Relaxed point defects in MoN2 (P-6m2)

Each is one defect in a periodic cell, named by the atoms that it adds and removes. Nearby atoms may have rearranged, and its site needn't be the most stable one. Unless it was free, the lattice is the bulk crystal's, which may come from another functional.

One interstitial Mo atom (Mo25N48, charge +4, atomic moments summing to 1.9 μB), loosely relaxed in HSE06:
73
Lattice="5.8117 0 -7.7522 -2.9058 5.0331 -7.7522 2.9058 5.0331 7.7522" pbc="T T T"
Mo 2.904 5.031 -12.827
Mo 2.904 5.029 -10.482
N 1.221 4.056 -10.361
N 4.588 4.061 -10.363
N 2.906 6.973 -10.358
N 1.341 4.127 -8.993
N 4.468 4.13 -8.992
N 2.904 6.838 -8.991
Mo 4.347 2.509 -7.778
Mo 0.002 5.047 -7.777
Mo 4.375 7.539 -7.781
Mo 2.908 5.03 -7.745
N 5.813 1.805 -6.57
N -1.345 4.129 -6.567
N 4.245 9.162 -6.57
N 2.9 1.664 -6.533
N 1.462 4.193 -6.53
N 4.351 4.201 -6.531
N -0.007 6.722 -6.533
N 2.902 6.697 -6.53
N 5.826 6.71 -6.536
N 5.814 1.941 -5.204
N -1.224 4.061 -5.198
N 4.128 9.093 -5.201
N 2.901 1.676 -5.141
N 1.477 4.186 -5.143
N 4.349 4.218 -5.143
N -0.001 6.719 -5.141
N 2.888 6.688 -5.143
N 5.815 6.706 -5.143
Mo 1.464 2.51 -3.903
Mo 4.343 2.569 -3.906
Mo 0.059 5.021 -3.904
Mo 2.909 5.031 -3.901
Mo 5.815 5.041 -3.906
Mo 1.45 7.543 -3.901
Mo 4.326 7.501 -3.906
N 0.016 1.657 -2.664
N 2.91 1.684 -2.665
N 1.477 4.189 -2.661
N 4.349 4.216 -2.662
N 7.274 4.218 -2.667
N 0.005 6.713 -2.668
N 2.891 6.688 -2.662
N 5.808 6.707 -2.666
N 1.427 9.221 -2.665
N 0.001 1.669 -1.278
N 2.913 1.687 -1.275
N 1.464 4.196 -1.27
N 4.347 4.202 -1.271
N 7.274 4.201 -1.277
N 0.005 6.698 -1.275
N 2.903 6.696 -1.273
N 5.799 6.709 -1.275
N 1.443 9.227 -1.279
Mo 1.47 2.532 -0.047
Mo 4.349 2.533 -0.007
Mo 0.025 5.035 -0.013
Mo 2.909 5.034 -0.028
Mo 5.793 5.033 -0.047
Mo 1.468 7.527 -0.049
Mo 4.354 7.526 -0.009
N 1.461 4.202 1.214
N 4.345 4.197 1.214
N 2.91 6.698 1.216
N 1.462 4.218 2.605
N 4.333 4.189 2.605
N 2.922 6.691 2.605
Mo 1.475 2.569 3.845
Mo 2.91 5.034 3.844
Mo 5.759 5.021 3.847
Mo 1.493 7.504 3.847
Mo 2.91 5.033 7.689

One interstitial Mo atom (Mo25N48, charge +6), loosely relaxed in HSE06:
73
Lattice="5.8117 0 -7.7522 -2.9058 5.0331 -7.7522 2.9058 5.0331 7.7522" pbc="T T T"
Mo 2.904 5.03 -13.02
N 1.233 4.061 -10.376
N 4.572 4.066 -10.378
N 2.911 6.956 -10.377
Mo 2.901 5.026 -10.295
N 1.355 4.141 -9.018
N 4.447 4.135 -9.016
N 2.908 6.817 -9.019
Mo 4.325 2.494 -7.779
Mo 0.002 5.076 -7.778
Mo 4.397 7.526 -7.784
Mo 2.907 5.03 -7.691
N 2.889 1.666 -6.528
N 5.81 1.785 -6.542
N -1.356 4.143 -6.543
N 1.463 4.205 -6.514
N 4.339 4.197 -6.513
N 0 6.733 -6.529
N 2.911 6.691 -6.516
N 5.829 6.703 -6.533
N 4.269 9.168 -6.546
N 5.812 1.926 -5.185
N -1.238 4.067 -5.183
N 4.144 9.094 -5.184
N 2.888 1.684 -5.142
N 1.462 4.193 -5.131
N 4.346 4.205 -5.131
N 0.012 6.728 -5.144
N 2.898 6.691 -5.134
N 5.814 6.688 -5.145
Mo 1.452 2.518 -3.904
Mo 4.328 2.555 -3.899
Mo 0.048 5.04 -3.9
Mo 2.907 5.032 -3.892
Mo 5.816 5.027 -3.907
Mo 4.344 7.496 -3.902
Mo 1.464 7.55 -3.904
N 0.006 1.663 -2.675
N 2.895 1.694 -2.663
N 1.463 4.194 -2.656
N 4.349 4.207 -2.657
N 7.277 4.207 -2.679
N 0.02 6.72 -2.667
N 2.898 6.694 -2.656
N 5.807 6.689 -2.665
N 1.44 9.227 -2.677
N -0.006 1.662 -1.293
N 2.908 1.699 -1.277
N 1.458 4.197 -1.267
N 4.351 4.2 -1.268
N 7.286 4.198 -1.295
N 0.016 6.699 -1.279
N 2.906 6.699 -1.27
N 5.793 6.701 -1.279
N 1.441 9.237 -1.296
Mo 1.47 2.528 -0.047
Mo 4.349 2.531 -0.007
Mo 0.019 5.04 -0.01
Mo 2.909 5.034 -0.028
Mo 5.799 5.039 -0.048
Mo 1.464 7.529 -0.049
Mo 4.357 7.529 -0.007
N 1.459 4.198 1.211
N 4.352 4.201 1.212
N 2.908 6.702 1.214
N 1.461 4.207 2.6
N 4.346 4.195 2.601
N 2.912 6.696 2.601
Mo 1.491 2.557 3.845
Mo 2.911 5.035 3.835
Mo 5.768 5.04 3.844
Mo 1.472 7.5 3.845
Mo 2.914 5.029 7.634

One interstitial Mo atom (Mo25N48, charge +3, atomic moments summing to 0.9 μB), loosely relaxed in HSE06:
73
Lattice="5.8117 0 -7.7522 -2.9058 5.0331 -7.7522 2.9058 5.0331 7.7522" pbc="T T T"
Mo 2.905 5.019 -12.753
Mo 2.906 5.018 -10.561
N 2.903 6.957 -10.363
N 1.214 4.074 -10.347
N 4.598 4.078 -10.347
N 1.33 4.113 -8.977
N 4.482 4.118 -8.976
N 2.9 6.831 -8.993
Mo 4.356 2.505 -7.773
Mo 0.002 5.038 -7.777
Mo 2.908 5.024 -7.764
Mo 4.366 7.535 -7.785
N 5.816 1.798 -6.566
N -1.332 4.115 -6.583
N 4.234 9.149 -6.587
N 2.898 1.661 -6.536
N 1.463 4.187 -6.535
N 4.355 4.199 -6.535
N -0.005 6.719 -6.534
N 2.9 6.694 -6.539
N 5.825 6.712 -6.535
N 5.815 1.925 -5.197
N -1.215 4.077 -5.212
N 4.118 9.112 -5.216
N 2.894 1.679 -5.141
N 1.483 4.19 -5.147
N 4.352 4.22 -5.146
N 0.005 6.721 -5.141
N 2.887 6.692 -5.149
N 5.816 6.719 -5.142
Mo 1.463 2.513 -3.902
Mo 4.339 2.57 -3.907
Mo 0.071 5.028 -3.904
Mo 2.913 5.037 -3.905
Mo 5.814 5.048 -3.906
Mo 1.45 7.547 -3.903
Mo 4.318 7.516 -3.907
N 0.017 1.66 -2.658
N 2.901 1.687 -2.666
N 1.484 4.195 -2.661
N 4.349 4.219 -2.664
N 7.272 4.22 -2.664
N 0.01 6.715 -2.667
N 2.891 6.692 -2.664
N 5.809 6.722 -2.667
N 1.421 9.225 -2.662
N 0.004 1.666 -1.269
N 2.909 1.685 -1.273
N 1.467 4.194 -1.269
N 4.347 4.203 -1.273
N 7.27 4.2 -1.274
N 0.007 6.695 -1.273
N 2.903 6.693 -1.275
N 5.8 6.712 -1.275
N 1.442 9.222 -1.274
Mo 1.471 2.53 -0.042
Mo 4.348 2.53 -0.012
Mo 0.029 5.031 -0.01
Mo 2.909 5.03 -0.028
Mo 5.79 5.031 -0.05
Mo 1.47 7.523 -0.047
Mo 4.35 7.522 -0.009
N 1.462 4.202 1.217
N 4.344 4.194 1.212
N 2.909 6.694 1.218
N 1.461 4.221 2.608
N 4.326 4.194 2.605
N 2.921 6.693 2.606
Mo 1.478 2.571 3.847
Mo 2.905 5.039 3.848
Mo 5.748 5.028 3.847
Mo 1.502 7.517 3.849
Mo 2.91 5.026 7.707

One interstitial Mo atom (Mo25N48, charge +5, atomic moments summing to 1 μB), loosely relaxed in HSE06:
73
Lattice="5.8117 0 -7.7522 -2.9058 5.0331 -7.7522 2.9058 5.0331 7.7522" pbc="T T T"
Mo 2.909 5.066 -12.902
N 1.233 4.071 -10.379
N 4.579 4.074 -10.378
N 2.908 6.961 -10.377
Mo 2.906 5.032 -10.312
N 1.355 4.134 -9.017
N 4.452 4.131 -9.013
N 2.897 6.814 -9.019
Mo 4.332 2.49 -7.776
Mo 0 5.056 -7.781
Mo 4.38 7.517 -7.789
Mo 2.908 5.023 -7.698
N -1.345 4.113 -6.576
N 4.249 9.135 -6.59
N 2.892 1.658 -6.532
N 5.804 1.775 -6.531
N 1.465 4.199 -6.516
N 4.34 4.197 -6.514
N -0.005 6.723 -6.53
N 2.904 6.686 -6.519
N 5.829 6.704 -6.54
N 5.813 1.959 -5.173
N -1.229 4.083 -5.21
N 5.817 6.701 -5.15
N 4.143 9.113 -5.222
N 2.89 1.683 -5.143
N 1.469 4.194 -5.131
N 4.346 4.213 -5.13
N 0.01 6.729 -5.143
N 2.898 6.694 -5.135
Mo 1.454 2.517 -3.902
Mo 4.326 2.565 -3.899
Mo 0.054 5.036 -3.908
Mo 2.909 5.037 -3.891
Mo 5.817 5.041 -3.905
Mo 4.343 7.516 -3.914
Mo 1.461 7.551 -3.905
N 0.007 1.665 -2.665
N 2.893 1.689 -2.664
N 1.467 4.194 -2.656
N 4.347 4.214 -2.658
N 7.277 4.214 -2.671
N 0.022 6.72 -2.668
N 2.903 6.698 -2.662
N 5.809 6.704 -2.668
N 1.436 9.228 -2.672
N -0.006 1.664 -1.279
N 2.899 1.691 -1.276
N 1.457 4.193 -1.266
N 4.348 4.199 -1.269
N 7.277 4.188 -1.285
N 0.017 6.693 -1.278
N 2.914 6.694 -1.274
N 5.798 6.701 -1.279
N 1.446 9.224 -1.288
Mo 5.798 5.023 -0.052
Mo 1.476 7.523 -0.051
Mo 1.464 2.523 -0.041
Mo 4.34 2.523 -0.009
Mo 0.018 5.038 -0.011
Mo 2.907 5.028 -0.027
Mo 4.36 7.525 -0.01
N 1.457 4.2 1.213
N 4.348 4.195 1.211
N 2.914 6.696 1.214
N 1.462 4.216 2.604
N 4.34 4.195 2.602
N 2.916 6.699 2.602
Mo 1.493 2.568 3.847
Mo 2.908 5.042 3.841
Mo 5.768 5.033 3.833
Mo 1.479 7.514 3.839
Mo 2.909 5.018 7.67

One Mo vacancy (Mo23N48, charge -6), loosely relaxed in r2SCAN:
71
Lattice="5.8117 0 -7.7522 -2.9058 5.0331 -7.7522 2.9058 5.0331 7.7522" pbc="T T T"
Mo 2.908 5.036 -11.65
N 1.47 4.179 -10.405
N 4.371 4.206 -10.398
N 2.896 6.712 -10.393
N 1.47 4.184 -9.006
N 4.365 4.211 -9.006
N 2.896 6.712 -9
Mo 4.382 2.528 -7.756
Mo 0.006 5.02 -7.758
Mo 2.911 5.035 -7.76
Mo 4.372 7.58 -7.756
N 2.926 1.668 -6.52
N 5.801 1.727 -6.518
N -1.379 4.166 -6.509
N 1.475 4.183 -6.513
N 4.364 4.214 -6.514
N -0.021 6.701 -6.506
N 2.898 6.712 -6.521
N 5.819 6.728 -6.517
N 4.283 9.191 -6.515
N 5.804 1.694 -5.172
N -1.418 4.185 -5.163
N 4.338 9.21 -5.168
N 2.904 1.668 -5.122
N 1.471 4.184 -5.125
N 4.362 4.206 -5.123
N -0.004 6.714 -5.113
N 2.901 6.712 -5.128
N 5.822 6.71 -5.124
Mo -1.436 2.527 -3.876
Mo 1.45 2.517 -3.877
Mo 4.364 2.512 -3.891
Mo 7.248 2.523 -3.88
Mo 0.013 5.027 -3.88
Mo 2.91 5.036 -3.878
Mo 5.816 5.033 -3.876
Mo 1.457 7.556 -3.874
Mo 4.364 7.552 -3.888
Mo 2.915 10.046 -3.88
N 0.003 1.7 -2.595
N 2.901 1.666 -2.646
N 1.463 4.198 -2.63
N 4.351 4.18 -2.64
N 7.241 4.185 -2.595
N -0.004 6.712 -2.635
N 2.914 6.712 -2.634
N 5.817 6.712 -2.639
N 1.48 9.211 -2.591
N 2.882 1.663 -1.251
N -0.004 1.734 -1.247
N 1.46 4.196 -1.234
N 4.349 4.178 -1.247
N 7.19 4.164 -1.247
N 0.007 6.726 -1.241
N 2.917 6.707 -1.241
N 5.832 6.698 -1.242
N 1.52 9.198 -1.245
Mo 1.428 2.491 -0.003
Mo 4.328 2.498 -0.006
Mo 2.92 5.038 0.002
Mo 5.823 5.013 -0.005
Mo 0.002 5.052 -0.005
Mo 4.372 7.535 -0.004
Mo 1.467 7.573 0.004
N 1.454 4.199 1.239
N 4.356 4.184 1.242
N 2.915 6.707 1.244
N 1.45 4.199 2.636
N 4.358 4.183 2.643
N 2.918 6.706 2.642
Mo 2.911 5.029 3.889

One Mo vacancy (Mo23N48, charge -4), loosely relaxed in r2SCAN:
71
Lattice="5.8117 0 -7.7522 -2.9058 5.0331 -7.7522 2.9058 5.0331 7.7522" pbc="T T T"
Mo 2.912 5.031 -11.675
N 1.471 4.191 -10.407
N 4.359 4.207 -10.404
N 2.892 6.698 -10.408
N 1.471 4.189 -9.007
N 4.366 4.206 -9.005
N 2.885 6.704 -9.013
Mo 1.482 2.507 -7.757
Mo 4.391 2.51 -7.759
Mo -0.005 5.008 -7.761
Mo 2.913 5.035 -7.765
Mo 4.339 7.568 -7.76
N 2.926 1.667 -6.519
N 5.812 1.769 -6.517
N -1.361 4.149 -6.517
N 1.47 4.188 -6.519
N 4.363 4.204 -6.522
N -0.015 6.698 -6.514
N 2.887 6.706 -6.516
N 5.81 6.738 -6.52
N 4.266 9.171 -6.515
N 5.809 1.719 -5.165
N -1.405 4.173 -5.166
N 4.314 9.194 -5.168
N 2.907 1.67 -5.123
N 1.464 4.19 -5.124
N 4.361 4.201 -5.127
N -0.004 6.713 -5.118
N 2.895 6.707 -5.121
N 5.815 6.719 -5.123
Mo -1.434 2.523 -3.881
Mo 1.46 2.518 -3.873
Mo 4.36 2.514 -3.889
Mo 7.257 2.524 -3.882
Mo 0.011 5.031 -3.883
Mo 2.913 5.031 -3.88
Mo 5.816 5.036 -3.879
Mo 1.459 7.547 -3.869
Mo 4.361 7.547 -3.885
Mo 2.911 10.049 -3.878
N 0.006 1.727 -2.593
N 2.904 1.673 -2.639
N 1.457 4.201 -2.632
N 4.353 4.187 -2.64
N 7.224 4.175 -2.597
N -0.006 6.715 -2.637
N 2.918 6.706 -2.633
N 5.82 6.713 -2.639
N 1.497 9.196 -2.589
N 2.888 1.667 -1.245
N 0.007 1.774 -1.244
N 7.174 4.147 -1.246
N 1.455 4.203 -1.236
N 4.347 4.185 -1.245
N -0.001 6.734 -1.239
N 2.927 6.705 -1.24
N 5.831 6.698 -1.242
N 1.543 9.175 -1.24
Mo 1.432 2.509 -0.001
Mo 4.343 2.507 -0.007
Mo 2.913 5.032 0.005
Mo 5.822 5.005 -0.002
Mo 0.007 5.058 0
Mo 1.478 7.566 0.002
N 1.453 4.205 1.245
N 2.93 6.704 1.25
N 4.346 4.183 1.251
N 1.46 4.206 2.643
N 4.345 4.185 2.65
N 2.921 6.697 2.647
Mo 2.911 5.029 3.916

One Mo vacancy (Mo23N48, charge -2), loosely relaxed in r2SCAN:
71
Lattice="5.8117 0 -7.7522 -2.9058 5.0331 -7.7522 2.9058 5.0331 7.7522" pbc="T T T"
Mo 2.915 5.028 -11.664
N 1.468 4.186 -10.403
N 4.352 4.199 -10.387
N 2.894 6.7 -10.398
N 1.477 4.177 -9.008
N 4.36 4.215 -8.989
N 2.889 6.711 -9.004
Mo 1.485 2.502 -7.756
Mo 4.396 2.49 -7.753
Mo -0.006 4.961 -7.757
Mo 2.908 5.039 -7.761
Mo 4.365 7.566 -7.755
N 2.939 1.665 -6.516
N 5.817 1.841 -6.48
N -1.345 4.172 -6.506
N 1.474 4.176 -6.514
N 4.36 4.213 -6.529
N -0.037 6.688 -6.522
N 2.891 6.71 -6.515
N 5.811 6.734 -6.505
N 4.273 9.192 -6.511
N -1.406 4.177 -5.158
N 4.318 9.203 -5.162
N 2.909 1.667 -5.123
N 5.808 1.729 -5.14
N 1.459 4.183 -5.121
N 4.355 4.192 -5.133
N -0.017 6.703 -5.125
N 2.897 6.704 -5.122
N 5.813 6.712 -5.116
Mo -1.44 2.523 -3.88
Mo 1.46 2.516 -3.877
Mo 4.355 2.514 -3.878
Mo 7.26 2.525 -3.875
Mo 0.004 5.031 -3.876
Mo 2.91 5.025 -3.879
Mo 5.816 5.035 -3.88
Mo 1.458 7.544 -3.877
Mo 4.36 7.544 -3.881
Mo 2.911 10.055 -3.878
N 0.003 1.735 -2.612
N 2.892 1.665 -2.628
N 1.455 4.196 -2.624
N 4.354 4.183 -2.637
N 7.226 4.18 -2.593
N -0.004 6.714 -2.642
N 2.91 6.703 -2.632
N 5.82 6.705 -2.636
N 1.497 9.198 -2.6
N 0.019 1.843 -1.275
N 0.004 6.734 -1.251
N 1.557 9.191 -1.252
N 2.866 1.66 -1.231
N 1.45 4.22 -1.228
N 4.342 4.177 -1.245
N 7.175 4.172 -1.245
N 2.919 6.706 -1.238
N 5.843 6.694 -1.241
Mo 1.402 2.509 0
Mo 4.335 2.505 -0.001
Mo 2.912 5.037 0.004
Mo 5.825 4.975 0.001
Mo 0.002 5.07 -0.001
Mo 1.445 7.562 -0.002
N 1.449 4.223 1.236
N 2.923 6.707 1.244
N 4.339 4.179 1.253
N 1.457 4.202 2.633
N 4.345 4.185 2.648
N 2.915 6.697 2.639
Mo 2.906 5.028 3.907

One Mo vacancy (Mo23N48), loosely relaxed in r2SCAN:
71
Lattice="5.8117 0 -7.7522 -2.9058 5.0331 -7.7522 2.9058 5.0331 7.7522" pbc="T T T"
Mo 2.908 5.025 -11.649
N 1.463 4.19 -10.389
N 4.354 4.198 -10.383
N 2.898 6.697 -10.383
N 1.478 4.175 -8.997
N 4.365 4.224 -8.991
N 2.881 6.705 -8.991
Mo 1.495 2.498 -7.755
Mo 4.418 2.496 -7.751
Mo -0.02 4.999 -7.751
Mo 2.907 5.027 -7.758
Mo 4.345 7.596 -7.749
N 2.938 1.652 -6.513
N 5.797 1.834 -6.469
N -1.324 4.145 -6.485
N 1.473 4.176 -6.521
N 4.365 4.221 -6.525
N -0.027 6.684 -6.514
N 2.885 6.704 -6.523
N 5.802 6.757 -6.514
N 4.257 9.15 -6.491
N 2.915 1.67 -5.125
N 5.809 1.715 -5.138
N -1.408 4.173 -5.146
N 1.453 4.188 -5.127
N 4.36 4.193 -5.131
N -0.015 6.702 -5.122
N 2.902 6.705 -5.128
N 5.812 6.723 -5.124
N 4.314 9.198 -5.148
Mo -1.445 2.519 -3.882
Mo 1.461 2.515 -3.885
Mo 4.359 2.516 -3.87
Mo 7.259 2.518 -3.873
Mo 0.006 5.034 -3.871
Mo 2.908 5.029 -3.879
Mo 5.815 5.032 -3.886
Mo 1.46 7.544 -3.883
Mo 4.36 7.548 -3.874
Mo 2.907 10.058 -3.879
N 0.001 1.724 -2.616
N 2.897 1.672 -2.63
N 1.452 4.195 -2.626
N 4.357 4.188 -2.63
N 7.225 4.176 -2.609
N -0.005 6.727 -2.63
N 2.909 6.706 -2.628
N 5.823 6.702 -2.636
N 1.493 9.197 -2.612
N 0.017 1.836 -1.285
N 7.15 4.15 -1.268
N 1.566 9.146 -1.271
N 2.874 1.662 -1.242
N 1.443 4.224 -1.234
N 4.338 4.181 -1.235
N 2.927 6.705 -1.232
N 5.838 6.677 -1.246
N -0.001 6.76 -1.24
Mo 1.408 2.504 -0.003
Mo 4.332 2.501 -0.001
Mo 2.906 5.033 0.003
Mo 5.842 4.997 -0.008
Mo 0.005 5.075 -0.001
Mo 1.472 7.601 -0.005
N 1.444 4.226 1.239
N 4.334 4.18 1.24
N 2.932 6.705 1.234
N 1.458 4.2 2.63
N 4.348 4.187 2.632
N 2.911 6.699 2.628
Mo 2.911 5.031 3.894

One Mo vacancy (Mo23N48, charge +2, atomic moments summing to 1.6 μB), loosely relaxed in r2SCAN:
71
Lattice="5.8117 0 -7.7522 -2.9058 5.0331 -7.7522 2.9058 5.0331 7.7522" pbc="T T T"
Mo 2.907 5.022 -11.643
N 1.46 4.194 -10.389
N 4.353 4.194 -10.387
N 2.905 6.693 -10.385
N 1.477 4.18 -8.998
N 4.362 4.217 -8.995
N 2.892 6.701 -8.993
Mo 1.483 2.501 -7.757
Mo 4.399 2.503 -7.757
Mo -0.001 5.006 -7.754
Mo 2.913 5.025 -7.756
Mo 4.35 7.576 -7.752
N 2.933 1.654 -6.515
N 5.816 1.835 -6.466
N -1.323 4.131 -6.481
N 1.47 4.179 -6.515
N 4.369 4.213 -6.519
N -0.018 6.692 -6.515
N 2.892 6.705 -6.52
N 5.806 6.75 -6.515
N 4.256 9.159 -6.489
N -1.413 4.177 -5.159
N 4.323 9.214 -5.16
N 2.913 1.679 -5.129
N 5.816 1.706 -5.149
N 1.452 4.189 -5.124
N 4.364 4.191 -5.128
N -0.006 6.704 -5.13
N 2.906 6.705 -5.128
N 5.81 6.716 -5.13
Mo 2.909 0.008 -3.881
Mo 1.463 2.512 -3.886
Mo 4.356 2.513 -3.87
Mo 0.003 5.036 -3.877
Mo 2.911 5.026 -3.88
Mo 5.819 5.036 -3.886
Mo -1.438 7.54 -3.874
Mo 1.457 7.543 -3.881
Mo 4.365 7.549 -3.878
Mo 7.258 7.541 -3.884
N -0.006 1.71 -2.608
N 2.901 1.678 -2.63
N 1.451 4.192 -2.632
N 4.362 4.191 -2.634
N 7.238 4.178 -2.603
N 0 6.719 -2.624
N 2.909 6.706 -2.635
N 5.813 6.702 -2.634
N 1.484 9.204 -2.601
N 0 1.835 -1.292
N 7.153 4.138 -1.275
N 1.575 9.154 -1.275
N 2.884 1.661 -1.243
N 1.443 4.215 -1.242
N 4.343 4.185 -1.241
N 2.922 6.707 -1.243
N 5.832 6.685 -1.248
N 0.002 6.751 -1.241
Mo 1.426 2.506 -0.004
Mo 4.341 2.505 -0.004
Mo 2.906 5.03 -0.004
Mo 5.833 5.005 -0.006
Mo 0.004 5.062 -0.002
Mo 1.474 7.573 -0.006
N 1.449 4.215 1.238
N 4.339 4.183 1.236
N 2.925 6.7 1.235
N 1.465 4.196 2.628
N 4.354 4.189 2.628
N 2.907 6.696 2.627
Mo 2.912 5.029 3.883

One Mo vacancy (Mo23N48, charge +4), loosely relaxed in r2SCAN:
71
Lattice="5.8117 0 -7.7522 -2.9058 5.0331 -7.7522 2.9058 5.0331 7.7522" pbc="T T T"
Mo 2.905 5.005 -11.629
N 1.454 4.199 -10.378
N 4.353 4.208 -10.379
N 2.899 6.677 -10.38
N 1.478 4.181 -8.993
N 4.363 4.225 -8.997
N 2.896 6.694 -8.992
Mo 1.478 2.504 -7.752
Mo 0 5.007 -7.753
Mo 1.433 7.534 -7.758
Mo 4.348 7.579 -7.751
Mo 4.391 2.517 -7.746
Mo 2.915 5.025 -7.747
N 2.946 1.659 -6.515
N 5.822 1.824 -6.461
N -1.323 4.117 -6.475
N 1.464 4.18 -6.503
N 4.374 4.208 -6.507
N -0.017 6.697 -6.512
N 2.891 6.705 -6.516
N 5.806 6.752 -6.517
N 4.237 9.117 -6.474
N 5.804 1.687 -5.15
N -1.402 4.187 -5.176
N 4.295 9.238 -5.172
N 2.912 1.69 -5.138
N 1.457 4.19 -5.123
N 4.369 4.191 -5.123
N -0.01 6.715 -5.133
N 2.913 6.712 -5.127
N 5.805 6.718 -5.139
Mo 2.9 0.022 -3.884
Mo 1.465 2.508 -3.88
Mo 4.351 2.508 -3.865
Mo 0.004 5.04 -3.884
Mo 2.916 5.031 -3.879
Mo 5.822 5.041 -3.887
Mo -1.437 7.534 -3.871
Mo 1.453 7.542 -3.875
Mo 7.242 7.542 -3.879
Mo 4.371 7.551 -3.875
N -0.028 1.721 -2.584
N 2.901 1.681 -2.624
N 1.459 4.194 -2.631
N 4.364 4.2 -2.635
N 7.24 4.175 -2.605
N -0.004 6.715 -2.615
N 2.923 6.713 -2.629
N 5.808 6.7 -2.62
N 1.46 9.192 -2.59
N -0.007 1.851 -1.291
N 7.127 4.155 -1.287
N 1.577 9.174 -1.279
N 2.883 1.655 -1.239
N 1.446 4.216 -1.247
N 4.339 4.186 -1.244
N 2.921 6.72 -1.247
N 5.833 6.688 -1.243
N 0.012 6.752 -1.244
Mo 1.431 2.511 0.006
Mo 2.907 5.032 -0.006
Mo 5.823 5.004 -0.017
Mo 0.007 5.058 0
Mo 1.477 7.572 -0.008
N 1.459 4.214 1.24
N 4.338 4.178 1.238
N 2.922 6.697 1.237
N 1.472 4.204 2.626
N 4.346 4.182 2.622
N 2.902 6.694 2.626
Mo 2.908 5.039 3.874

One Mo vacancy (Mo23N48, charge -5, atomic moments summing to 0.9 μB), loosely relaxed in r2SCAN:
71
Lattice="5.8117 0 -7.7522 -2.9058 5.0331 -7.7522 2.9058 5.0331 7.7522" pbc="T T T"
Mo 2.916 5.03 -11.662
N 1.47 4.189 -10.405
N 4.368 4.208 -10.401
N 2.896 6.706 -10.403
N 1.471 4.189 -9.006
N 4.368 4.208 -9.005
N 2.894 6.71 -9.008
Mo 1.482 2.508 -7.756
Mo 4.39 2.517 -7.759
Mo 0.002 5.018 -7.76
Mo 2.914 5.036 -7.764
Mo 4.357 7.576 -7.761
N 2.931 1.669 -6.522
N 5.812 1.746 -6.515
N -1.374 4.163 -6.515
N 1.473 4.188 -6.517
N 4.366 4.208 -6.521
N -0.015 6.702 -6.513
N 2.897 6.711 -6.52
N 5.816 6.734 -6.519
N 4.282 9.185 -6.516
N 5.811 1.707 -5.168
N -1.412 4.181 -5.167
N 4.331 9.205 -5.171
N 2.911 1.671 -5.126
N 1.468 4.189 -5.126
N 4.363 4.204 -5.128
N -0.003 6.717 -5.119
N 2.902 6.711 -5.126
N 5.82 6.716 -5.124
Mo -1.432 2.527 -3.88
Mo 1.462 2.516 -3.878
Mo 4.367 2.517 -3.889
Mo 7.253 2.529 -3.88
Mo 0.013 5.035 -3.883
Mo 2.912 5.036 -3.881
Mo 5.818 5.034 -3.878
Mo 1.463 7.549 -3.873
Mo 4.367 7.555 -3.888
Mo 2.913 10.05 -3.883
N 0.009 1.715 -2.593
N 2.907 1.671 -2.643
N 1.46 4.202 -2.634
N 4.354 4.186 -2.641
N 7.238 4.186 -2.597
N -0.004 6.715 -2.638
N 2.92 6.71 -2.634
N 5.821 6.714 -2.64
N 1.49 9.205 -2.591
N 2.889 1.667 -1.248
N 0.008 1.752 -1.246
N 1.459 4.203 -1.239
N 4.351 4.185 -1.247
N 7.19 4.163 -1.25
N 0.004 6.732 -1.242
N 2.925 6.709 -1.241
N 5.835 6.701 -1.244
N 1.531 9.19 -1.244
Mo 1.436 2.507 -0.003
Mo 4.342 2.506 -0.007
Mo 2.917 5.036 0.002
Mo 5.826 5.015 -0.005
Mo 0.009 5.055 -0.004
Mo 1.472 7.57 0
N 1.456 4.207 1.243
N 4.354 4.185 1.245
N 2.925 6.709 1.243
N 1.456 4.207 2.638
N 4.352 4.185 2.644
N 2.923 6.706 2.641
Mo 2.916 5.038 3.9

One Mo vacancy (Mo23N48, charge -3, atomic moments summing to 0.9 μB), loosely relaxed in r2SCAN:
71
Lattice="5.8117 0 -7.7522 -2.9058 5.0331 -7.7522 2.9058 5.0331 7.7522" pbc="T T T"
Mo 2.915 5.029 -11.672
N 1.47 4.189 -10.405
N 4.357 4.203 -10.398
N 2.893 6.698 -10.404
N 1.476 4.182 -9.008
N 4.364 4.21 -9
N 2.887 6.707 -9.01
Mo 1.484 2.503 -7.756
Mo 4.39 2.504 -7.757
Mo -0.003 4.984 -7.759
Mo 2.913 5.037 -7.764
Mo 4.351 7.568 -7.758
N 2.932 1.664 -6.517
N 5.817 1.804 -6.503
N -1.346 4.155 -6.512
N 1.474 4.181 -6.518
N 4.362 4.209 -6.525
N -0.026 6.692 -6.519
N 2.89 6.707 -6.517
N 5.811 6.735 -6.514
N 4.268 9.178 -6.514
N 5.809 1.724 -5.156
N -1.404 4.173 -5.161
N 4.316 9.198 -5.166
N 2.909 1.668 -5.123
N 1.462 4.186 -5.124
N 4.358 4.198 -5.13
N -0.011 6.708 -5.123
N 2.898 6.705 -5.122
N 5.814 6.715 -5.12
Mo -1.438 2.522 -3.88
Mo 1.46 2.515 -3.876
Mo 4.359 2.514 -3.884
Mo 7.256 2.523 -3.879
Mo 0.009 5.031 -3.881
Mo 2.91 5.029 -3.88
Mo 5.817 5.032 -3.879
Mo 1.461 7.543 -3.875
Mo 4.361 7.548 -3.884
Mo 2.91 10.05 -3.879
N 0.006 1.731 -2.601
N 2.899 1.668 -2.634
N 1.456 4.198 -2.63
N 4.353 4.185 -2.639
N 7.227 4.177 -2.597
N -0.004 6.716 -2.641
N 2.915 6.705 -2.633
N 5.819 6.708 -2.639
N 1.499 9.195 -2.597
N 0.015 1.807 -1.256
N 2.878 1.661 -1.238
N 1.454 4.212 -1.234
N 4.345 4.18 -1.246
N 7.174 4.155 -1.247
N 0.002 6.734 -1.246
N 2.924 6.704 -1.24
N 5.836 6.694 -1.244
N 1.558 9.178 -1.248
Mo 1.417 2.514 -0.001
Mo 4.341 2.504 -0.004
Mo 2.913 5.036 0.004
Mo 5.824 4.991 -0.001
Mo 0.006 5.064 -0.004
Mo 1.463 7.564 0
N 1.452 4.215 1.242
N 2.927 6.705 1.246
N 4.343 4.18 1.25
N 1.46 4.205 2.639
N 4.344 4.184 2.648
N 2.918 6.698 2.642
Mo 2.911 5.032 3.911
